Relaxed crystal structures

Ti4FeZn (P4/mmm), relaxed in r2SCAN:
{"group": "P4/mmm", "cell": {"a": 2.965, "c": 10.282}, "sites": [["Ti", "2g", 0, 0, 0.3248], ["Ti", "2h", 0.5, 0.5, 0.1424], ["Fe", "1a", 0, 0, 0], ["Zn", "1d", 0.5, 0.5, 0.5]]}

Fe4Ni (R-3m), relaxed in r2SCAN:
{"group": "R-3m", "cell": {"a": 4.032, "c": 12.41}, "sites": [["Ni", "3a", 0, 0, 0], ["Fe", "6c", 0, 0, 0.1993], ["Fe", "6c", 0, 0, 0.4012]]}

VFe2B4 (Immm), relaxed in r2SCAN:
{"group": "Immm", "cell": {"a": 2.94, "b": 2.986, "c": 12.708}, "sites": [["V", "2a", 0, 0, 0], ["Fe", "4j", 0.5, 0, 0.1864], ["B", "4i", 0, 0, 0.4321], ["B", "4j", 0.5, 0, 0.3577]]}
